Relaxed point defects in PbZn31Te32 (P-43m)

Each is one defect in a periodic cell, named by the atoms that it adds and removes. Nearby atoms may have rearranged, and its site needn't be the most stable one. Unless it was free, the lattice is the bulk crystal's, which may come from another functional.

Zn in place of one Te atom (PbTe31Zn32, charge -3, atomic moments summing to 0.5 μB), loosely relaxed in r2SCAN+rVV10:
64
Lattice="12.2326 0 0 0 12.2326 0 0 0 12.2326" pbc="T T T"
Zn 9.138 3.128 0.023
Zn 0.019 6.126 0
Zn 5.982 6.128 0.028
Zn 9.158 9.163 0.013
Te 7.668 1.465 1.473
Te 1.546 7.647 1.536
Te 7.602 7.613 1.528
Te 4.585 10.674 1.493
Te 4.541 4.586 1.577
Te 10.693 4.632 1.561
Te 1.729 1.727 1.732
Te 10.543 10.45 1.821
Zn 6.132 2.972 2.979
Zn 9.141 0.01 3.128
Zn 12.212 3.132 3.124
Zn 3.016 6.116 3.106
Zn 9.161 6.159 3.139
Zn 6.108 9.158 3.07
Zn 3.125 12.182 3.1
Zn 0.009 8.984 3.218
Te 7.593 4.496 4.482
Te 4.568 1.554 4.61
Te 10.696 1.562 4.625
Te 4.577 7.621 4.599
Te 1.549 10.68 4.607
Te 7.56 10.767 4.589
Te 1.447 4.666 4.678
Te 10.539 7.741 4.749
Zn 0.041 0.021 6.116
Zn 3.019 3.082 6.122
Zn 9.173 3.159 6.144
Zn 6.031 12.226 6.143
Zn 6.207 6.119 6.151
Zn 12.07 6.168 6.173
Zn 3.131 9.202 6.172
Zn 8.724 9.317 6.534
Zn 8.12 7.061 7.117
Te 7.606 1.549 7.608
Te 4.559 4.593 7.63
Te 1.531 7.625 7.628
Te 10.738 10.774 7.65
Te 1.545 1.537 7.664
Te 10.465 4.822 7.727
Te 4.796 10.541 7.696
Zn 7.232 8.789 8.611
Zn 12.196 3.266 8.926
Zn 3.189 12.131 9.003
Zn 12.202 9.131 9.128
Zn 9.168 0.046 9.151
Zn 6.084 3.058 9.159
Zn 3.119 6.169 9.223
Zn 8.447 6.672 9.476
Te 10.534 1.863 10.434
Te 1.725 10.517 10.525
Te 4.754 7.686 10.585
Te 4.569 1.482 10.678
Te 1.521 4.599 10.669
Te 10.708 7.646 10.746
Te 7.713 10.685 10.656
Te 7.509 4.562 10.807
Pb 12.151 0.032 12.231
Zn 3.103 3.099 12.171
Zn 3.178 9.007 12.159
Zn 6.153 12.162 12.158

Te in place of one Pb atom (PbTe65Zn62, charge +2), loosely relaxed in r2SCAN+rVV10:
128
Lattice="12.2326 12.2326 0 12.2326 0 -12.2326 0 12.2326 -12.2326" pbc="T T T"
Te 16.85 16.838 -22.919
Te 19.858 19.847 -22.918
Te 13.973 13.967 -22.758
Te 22.731 22.724 -22.758
Te 13.766 10.7 -19.862
Te 10.704 13.761 -19.867
Te 16.852 13.773 -19.859
Te 13.778 16.842 -19.853
Te 19.882 16.816 -19.879
Te 22.924 19.846 -19.859
Te 16.821 19.876 -19.879
Te 19.854 22.922 -19.853
Zn 18.351 18.347 -18.355
Zn 12.25 6.133 -18.33
Zn 12.234 12.232 -18.335
Zn 18.334 12.215 -18.329
Zn 15.298 15.29 -18.348
Zn 21.408 21.401 -18.349
Te 7.619 13.767 -16.853
Te 10.698 16.846 -16.853
Te 13.764 7.64 -16.826
Te 10.702 10.694 -16.83
Te 16.826 10.701 -16.826
Te 13.771 13.764 -16.83
Te 19.869 13.775 -16.842
Te 16.824 16.819 -16.821
Te 22.923 16.83 -16.844
Te 13.777 19.863 -16.835
Te 19.879 19.874 -16.821
Te 16.834 22.92 -16.836
Zn 9.115 12.21 -15.368
Zn 12.256 15.351 -15.369
Zn 9.178 6.122 -15.299
Zn 12.223 9.146 -15.326
Zn 6.126 9.174 -15.293
Zn 15.319 12.242 -15.325
Zn 18.344 15.288 -15.298
Zn 15.292 18.34 -15.293
Te 22.775 13.925 -13.952
Te 10.49 13.976 -14.015
Te 13.887 10.578 -13.899
Te 13.918 22.779 -13.936
Te 13.773 4.613 -13.765
Te 10.703 7.64 -13.77
Te 16.828 7.637 -13.76
Te 7.652 10.693 -13.77
Te 19.853 10.693 -13.764
Te 4.626 13.767 -13.765
Te 16.826 13.763 -13.769
Te 13.773 16.815 -13.77
Te 19.862 16.836 -13.774
Te 7.605 16.86 -13.76
Te 10.698 19.839 -13.764
Te 16.835 19.864 -13.769
Zn 9.105 9.091 -12.257
Zn 15.374 15.361 -12.257
Te 12.228 0.004 -12.235
Zn 9.096 3.137 -12.163
Zn 6.116 6.117 -12.212
Zn 12.234 6.137 -12.236
Zn 18.332 6.132 -12.243
Zn 15.316 9.149 -12.23
Zn 6.151 12.229 -12.237
Zn 18.328 12.232 -12.235
Zn 9.123 15.343 -12.247
Zn 12.238 18.314 -12.237
Zn 3.134 9.099 -12.15
Pb 12.163 12.301 -12.134
Te 10.706 4.604 -10.699
Te 7.615 7.606 -10.693
Te 13.767 7.642 -10.702
Te 4.62 10.702 -10.696
Te 16.823 10.698 -10.702
Te 7.662 13.757 -10.706
Te 19.862 13.759 -10.699
Te 10.709 16.804 -10.706
Te 16.859 16.851 -10.693
Te 13.763 19.846 -10.695
Te 10.456 10.43 -10.475
Te 14.032 14.01 -10.477
Zn 6.113 3.071 -9.16
Zn 3.08 6.102 -9.155
Zn 9.162 6.12 -9.159
Zn 15.293 6.123 -9.179
Zn 6.131 9.154 -9.155
Zn 18.341 9.172 -9.179
Zn 6.144 15.28 -9.187
Zn 9.185 18.321 -9.186
Zn 9.095 0.053 -9.096
Zn 12.179 3.138 -9.096
Zn 0.062 9.09 -9.095
Zn 12.243 9.098 -9.117
Zn 3.145 12.171 -9.095
Zn 9.113 12.217 -9.119
Zn 15.366 12.223 -9.118
Zn 12.248 15.354 -9.118
Te 13.768 10.697 -7.661
Te 10.71 13.756 -7.667
Te 7.647 4.586 -7.642
Te 4.59 7.644 -7.638
Te 10.7 7.604 -7.609
Te 7.601 10.699 -7.599
Te 16.861 13.766 -7.609
Te 13.767 16.865 -7.599
Zn 12.237 12.228 -6.158
Zn 9.186 15.278 -6.151
Zn 6.116 0.011 -6.111
Zn 3.084 3.081 -6.137
Zn 9.164 3.069 -6.114
Zn 6.119 6.114 -6.119
Zn 12.223 6.115 -6.111
Zn 9.152 9.149 -6.136
Zn 3.073 9.16 -6.107
Zn 15.287 9.178 -6.136
Te 4.591 4.592 -4.586
Te 7.641 7.642 -4.586
Te 10.701 10.697 -4.624
Te 13.769 13.764 -4.625
Zn 0.09 3.151 -3.158
Zn 9.083 12.144 -3.155
Zn 3.149 0.087 -3.148
Zn 6.137 3.08 -3.081
Zn 3.077 6.135 -3.078
Zn 9.153 6.096 -3.081
Zn 12.145 9.083 -3.148
Zn 6.098 9.156 -3.077
Zn 3.161 3.152 -0.076
Zn 9.08 9.07 -0.075

Pb in place of one Zn atom (Pb3Te64Zn61, charge +2), relaxed in r2SCAN+rVV10:
128
Lattice="12.2326 12.2326 0 12.2326 0 -12.2326 0 12.2326 -12.2326" pbc="T T T"
Te 16.92 16.844 -22.94
Te 19.874 19.865 -22.913
Te 22.778 22.769 -22.771
Te 13.999 14.051 -22.66
Zn 18.353 21.405 -21.406
Te 13.938 16.628 -20.077
Te 13.769 10.704 -19.874
Te 10.672 13.74 -19.853
Te 19.91 16.824 -19.869
Te 16.837 19.869 -19.863
Te 19.866 22.917 -19.855
Te 16.927 13.747 -19.847
Te 22.95 19.85 -19.844
Zn 9.191 9.168 -18.355
Zn 12.239 12.219 -18.351
Pb 12.285 18.344 -18.363
Zn 15.387 21.471 -18.366
Zn 12.248 6.12 -18.327
Zn 18.369 12.228 -18.288
Zn 15.385 15.23 -18.333
Zn 18.388 18.35 -18.347
Te 13.78 7.632 -16.83
Te 10.71 10.703 -16.824
Te 16.838 10.69 -16.824
Te 13.796 13.748 -16.843
Te 7.578 13.76 -16.835
Te 19.883 13.783 -16.82
Te 16.835 16.83 -16.827
Te 22.953 16.833 -16.823
Te 19.906 19.877 -16.817
Te 16.906 22.947 -16.83
Te 10.562 16.68 -16.68
Te 13.932 20.058 -16.645
Zn 9.121 12.222 -15.373
Zn 9.191 6.111 -15.295
Zn 12.23 9.134 -15.339
Zn 6.171 9.179 -15.287
Zn 15.354 12.244 -15.323
Zn 21.365 12.228 -15.316
Zn 12.373 15.319 -15.321
Zn 18.357 15.295 -15.295
Zn 15.383 18.337 -15.234
Te 10.512 14.008 -14.017
Te 13.973 22.691 -14.026
Te 13.899 10.577 -13.898
Te 22.828 13.887 -13.889
Te 13.781 4.598 -13.76
Te 10.71 7.645 -13.763
Te 16.849 7.636 -13.775
Te 19.882 10.706 -13.758
Te 16.837 13.768 -13.763
Te 7.582 16.845 -13.752
Te 19.875 16.83 -13.775
Te 7.676 10.719 -13.747
Te 4.579 13.758 -13.749
Te 13.796 16.847 -13.748
Te 10.679 19.859 -13.744
Te 16.912 19.86 -13.746
Zn 12.242 6.122 -12.253
Zn 18.368 6.162 -12.233
Zn 3.126 9.102 -12.224
Zn 9.111 9.09 -12.249
Zn 15.354 9.148 -12.236
Zn 21.345 9.138 -12.241
Pb 0.165 12.212 -12.184
Zn 6.127 12.236 -12.237
Zn 18.355 12.235 -12.234
Pb 12.108 12.263 -12.172
Zn 15.376 15.35 -12.248
Zn 21.362 15.318 -12.231
Zn 9.127 15.367 -12.226
Zn 18.364 18.308 -12.228
Zn 12.24 18.353 -12.222
Te 10.675 4.62 -10.726
Te 7.568 7.631 -10.706
Te 13.798 7.627 -10.722
Te 4.569 10.723 -10.715
Te 16.834 10.704 -10.699
Te 7.674 13.75 -10.715
Te 19.882 13.762 -10.702
Te 10.715 16.823 -10.702
Te 16.85 16.843 -10.683
Te 13.775 19.876 -10.701
Te 13.964 13.949 -10.533
Te 10.482 10.424 -10.435
Zn 6.121 3.06 -9.178
Zn 12.061 3.07 -9.169
Zn 3.061 6.117 -9.169
Zn 9.094 6.105 -9.227
Zn 15.388 6.145 -9.241
Zn 6.066 9.183 -9.177
Zn 12.384 9.16 -9.157
Zn 6.176 15.292 -9.171
Zn 9.196 18.354 -9.169
Zn 0.025 9.112 -9.117
Zn 3.139 12.226 -9.085
Zn 9.115 12.242 -9.096
Zn 15.373 12.233 -9.128
Zn 21.34 12.237 -9.136
Zn 12.238 15.354 -9.12
Te 10.564 7.8 -7.796
Te 7.642 4.599 -7.638
Te 4.579 7.646 -7.64
Te 7.566 10.714 -7.621
Te 13.802 10.725 -7.621
Te 10.713 13.764 -7.648
Te 16.857 13.78 -7.619
Te 13.776 16.854 -7.612
Zn 9.093 3.009 -6.138
Zn 3.067 3.07 -6.123
Zn 6.1 6.118 -6.121
Zn 3.063 9.174 -6.114
Zn 9.098 9.228 -6.1
Zn 12.241 12.25 -6.122
Zn 18.362 12.231 -6.146
Zn 9.198 15.296 -6.111
Te 4.586 4.592 -4.588
Te 7.639 7.643 -4.596
Te 10.68 10.726 -4.614
Te 13.777 13.766 -4.598
Zn 3.133 0.031 -3.142
Zn 0.039 3.101 -3.1
Zn 6.082 3.066 -3.058
Zn 3.072 6.126 -3.065
Zn 6.122 9.179 -3.06
Zn 12.085 9.162 -3.08
Zn 9.099 6.143 -3.014
Zn 3.149 3.155 -0.017

Te in place of one Pb atom (PbTe65Zn62, charge +1, atomic moments summing to 0.6 μB), relaxed in r2SCAN+rVV10:
128
Lattice="12.2326 12.2326 0 12.2326 0 -12.2326 0 12.2326 -12.2326" pbc="T T T"
Te 16.855 16.835 -22.918
Te 19.862 19.842 -22.918
Te 14.054 13.989 -22.744
Te 22.71 22.641 -22.742
Zn 15.298 18.352 -21.405
Zn 18.346 21.4 -21.406
Zn 12.254 15.368 -21.336
Zn 21.332 24.443 -21.337
Te 13.774 10.691 -19.881
Te 10.728 13.738 -19.908
Te 16.856 13.772 -19.861
Te 19.885 16.813 -19.883
Te 22.926 19.841 -19.86
Te 16.824 19.874 -19.877
Te 13.783 16.873 -19.822
Te 19.826 22.915 -19.822
Zn 12.24 12.226 -18.351
Zn 9.19 15.275 -18.376
Zn 15.301 15.293 -18.35
Zn 18.353 18.345 -18.355
Zn 15.296 21.401 -18.353
Zn 21.406 21.397 -18.351
Zn 12.248 6.128 -18.335
Zn 6.084 12.229 -18.314
Zn 18.337 12.217 -18.335
Zn 12.236 18.382 -18.314
Te 7.625 13.766 -16.863
Te 10.699 16.84 -16.863
Te 13.777 7.633 -16.831
Te 10.711 10.69 -16.836
Te 16.832 10.688 -16.831
Te 13.776 13.755 -16.836
Te 19.867 13.776 -16.849
Te 16.823 16.82 -16.823
Te 22.922 16.83 -16.849
Te 13.776 19.892 -16.807
Te 19.878 19.875 -16.823
Te 16.807 22.921 -16.807
Zn 9.112 12.198 -15.377
Zn 12.268 15.354 -15.378
Zn 12.228 9.135 -15.335
Zn 15.33 12.238 -15.334
Zn 18.344 15.293 -15.303
Zn 15.297 18.351 -15.299
Zn 21.405 18.353 -15.303
Zn 12.241 21.408 -15.29
Zn 18.347 21.401 -15.299
Zn 15.29 24.457 -15.29
Te 10.488 13.979 -14.031
Te 22.741 13.96 -14.028
Te 13.897 10.567 -13.909
Te 13.778 4.59 -13.772
Te 10.712 7.629 -13.774
Te 16.833 7.632 -13.772
Te 7.651 10.688 -13.773
Te 19.876 10.687 -13.772
Te 4.622 13.744 -13.786
Te 16.836 13.754 -13.774
Te 13.778 16.814 -13.773
Te 7.608 16.857 -13.771
Te 19.827 16.871 -13.784
Te 10.721 19.844 -13.785
Te 16.81 19.888 -13.773
Te 13.779 22.919 -13.78
Zn 9.105 9.082 -12.268
Zn 9.124 15.342 -12.252
Zn 15.383 15.36 -12.268
Zn 6.084 6.149 -12.229
Zn 12.24 6.119 -12.241
Zn 18.337 6.128 -12.24
Zn 15.326 9.14 -12.233
Zn 6.14 12.226 -12.239
Zn 18.347 12.226 -12.241
Zn 21.329 15.369 -12.241
Zn 12.239 18.326 -12.239
Zn 15.288 21.411 -12.241
Pb 12.156 12.309 -12.14
Te 11.825 0.409 -11.827
Te 10.726 4.566 -10.719
Te 7.621 7.599 -10.694
Te 13.774 7.631 -10.709
Te 4.616 10.683 -10.715
Te 16.834 10.691 -10.71
Te 7.67 13.747 -10.714
Te 19.9 13.74 -10.719
Te 10.719 16.796 -10.714
Te 16.865 16.844 -10.694
Te 13.784 19.849 -10.715
Te 10.463 10.422 -10.48
Te 14.041 14.002 -10.481
Zn 3.077 6.104 -9.169
Zn 9.187 6.096 -9.186
Zn 6.129 9.156 -9.169
Zn 6.153 15.273 -9.192
Zn 18.369 15.278 -9.186
Zn 9.192 18.313 -9.192
Zn 0.076 9.064 -9.111
Zn 12.261 9.091 -9.116
Zn 3.167 12.157 -9.112
Zn 9.117 12.212 -9.122
Zn 15.373 12.205 -9.117
Zn 12.254 15.349 -9.122
Te 7.658 4.574 -7.654
Te 13.774 10.691 -7.654
Te 10.72 13.746 -7.673
Te 4.596 7.636 -7.644
Te 10.703 7.598 -7.619
Te 7.608 10.69 -7.603
Te 16.867 13.762 -7.619
Te 13.776 16.857 -7.603
Zn 9.193 15.272 -6.159
Zn 3.081 3.063 -6.133
Zn 6.126 6.107 -6.124
Zn 3.076 9.157 -6.12
Zn 9.171 9.152 -6.133
Zn 12.238 12.227 -6.142
Te 4.595 4.585 -4.591
Te 7.648 7.638 -4.591
Te 10.72 10.679 -4.616
Te 13.787 13.745 -4.617
Zn 0.093 3.132 -3.177
Zn 9.102 12.141 -3.175
Zn 6.133 3.064 -3.08
Zn 3.078 6.119 -3.078
Zn 9.169 6.1 -3.08
Zn 6.113 9.155 -3.078
Zn 3.187 3.136 -0.094
Zn 9.097 9.046 -0.093

One Pb vacancy (PbTe64Zn62, charge -2), relaxed in r2SCAN+rVV10:
127
Lattice="12.2326 12.2326 0 12.2326 0 -12.2326 0 12.2326 -12.2326" pbc="T T T"
Zn 15.23 15.231 -24.376
Zn 21.47 21.471 -24.379
Te 13.662 13.674 -23.032
Te 23.028 23.036 -23.033
Te 16.818 16.817 -22.926
Te 19.883 19.883 -22.926
Zn 15.225 12.323 -21.476
Zn 12.324 15.236 -21.465
Zn 24.372 21.47 -21.474
Zn 21.467 24.376 -21.467
Zn 18.343 15.291 -21.404
Zn 15.297 18.334 -21.394
Zn 21.406 18.356 -21.404
Zn 18.366 21.402 -21.394
Te 13.753 10.711 -19.906
Te 10.705 13.761 -19.902
Te 16.817 13.764 -19.88
Te 13.757 16.825 -19.87
Te 19.883 16.814 -19.876
Te 16.82 19.878 -19.872
Te 22.934 19.877 -19.878
Te 19.875 22.942 -19.872
Zn 15.262 9.202 -18.367
Zn 12.228 12.236 -18.39
Zn 9.191 15.274 -18.37
Zn 15.301 15.304 -18.369
Zn 18.352 18.346 -18.35
Zn 21.394 21.397 -18.369
Zn 12.195 6.136 -18.318
Zn 18.325 12.271 -18.32
Zn 12.255 18.361 -18.335
Zn 15.297 21.401 -18.332
Zn 18.338 24.441 -18.336
Te 13.764 7.64 -16.823
Te 10.697 10.7 -16.835
Te 16.824 10.701 -16.824
Te 7.601 13.778 -16.849
Te 13.764 13.768 -16.835
Te 19.89 13.763 -16.809
Te 16.822 16.821 -16.816
Te 22.934 16.806 -16.807
Te 10.687 16.865 -16.849
Te 13.762 19.891 -16.804
Te 19.877 19.876 -16.816
Te 16.808 22.936 -16.804
Zn 9.099 12.205 -15.372
Zn 12.259 15.366 -15.373
Zn 15.263 6.102 -15.266
Zn 12.206 9.137 -15.326
Zn 18.363 9.202 -15.266
Zn 15.327 12.259 -15.327
Zn 6.087 15.282 -15.265
Zn 18.371 15.303 -15.298
Zn 21.394 18.326 -15.298
Zn 9.182 18.377 -15.265
Zn 15.3 18.367 -15.297
Zn 18.33 21.396 -15.296
Zn 21.479 12.323 -15.222
Zn 24.378 15.217 -15.221
Zn 12.317 21.482 -15.218
Zn 15.217 24.379 -15.218
Te 10.475 13.99 -14.017
Te 13.889 10.576 -13.898
Te 13.756 4.56 -13.752
Te 10.697 7.626 -13.759
Te 16.826 7.64 -13.762
Te 7.637 10.698 -13.761
Te 19.904 10.71 -13.753
Te 4.561 13.758 -13.751
Te 16.838 13.768 -13.759
Te 13.767 16.827 -13.761
Te 19.879 16.818 -13.75
Te 7.59 16.875 -13.756
Te 10.708 19.903 -13.751
Te 16.809 19.888 -13.753
Te 23.053 13.644 -13.644
Te 13.64 23.057 -13.646
Zn 9.092 9.083 -12.256
Zn 21.476 15.224 -12.328
Zn 15.381 15.372 -12.256
Zn 18.34 18.356 -12.251
Zn 15.213 21.482 -12.323
Zn 12.228 6.075 -12.227
Zn 18.324 6.144 -12.193
Zn 15.322 9.144 -12.21
Zn 6.083 12.231 -12.234
Zn 18.391 12.238 -12.227
Zn 9.107 15.358 -12.233
Zn 12.233 18.38 -12.233
Pb 12.143 12.321 -12.123
Te 10.705 4.559 -10.702
Te 7.597 7.608 -10.68
Te 13.761 7.632 -10.693
Te 4.557 10.712 -10.706
Te 16.834 10.706 -10.693
Te 7.646 13.758 -10.702
Te 19.908 13.76 -10.702
Te 10.705 16.82 -10.701
Te 16.857 16.866 -10.68
Te 13.752 19.906 -10.705
Te 10.45 10.432 -10.465
Te 14.029 14.015 -10.467
Zn 9.192 6.095 -9.191
Zn 6.085 9.202 -9.186
Zn 18.37 15.271 -9.191
Zn 15.263 18.377 -9.185
Zn 12.25 9.095 -9.1
Zn 9.1 12.228 -9.103
Zn 15.368 12.216 -9.101
Zn 12.236 15.365 -9.103
Te 7.644 4.588 -7.641
Te 10.688 7.609 -7.594
Te 4.576 7.656 -7.636
Te 7.587 10.703 -7.586
Te 13.764 10.701 -7.638
Te 10.71 13.754 -7.647
Te 16.856 13.776 -7.594
Te 13.762 16.877 -7.585
Zn 6.11 6.122 -6.114
Zn 9.182 9.2 -6.091
Zn 12.234 12.23 -6.082
Zn 9.177 15.288 -6.11
Zn 15.265 15.282 -6.091
Te 4.578 4.595 -4.575
Te 7.637 7.654 -4.575
Te 10.706 10.709 -4.559
Te 13.756 13.758 -4.559
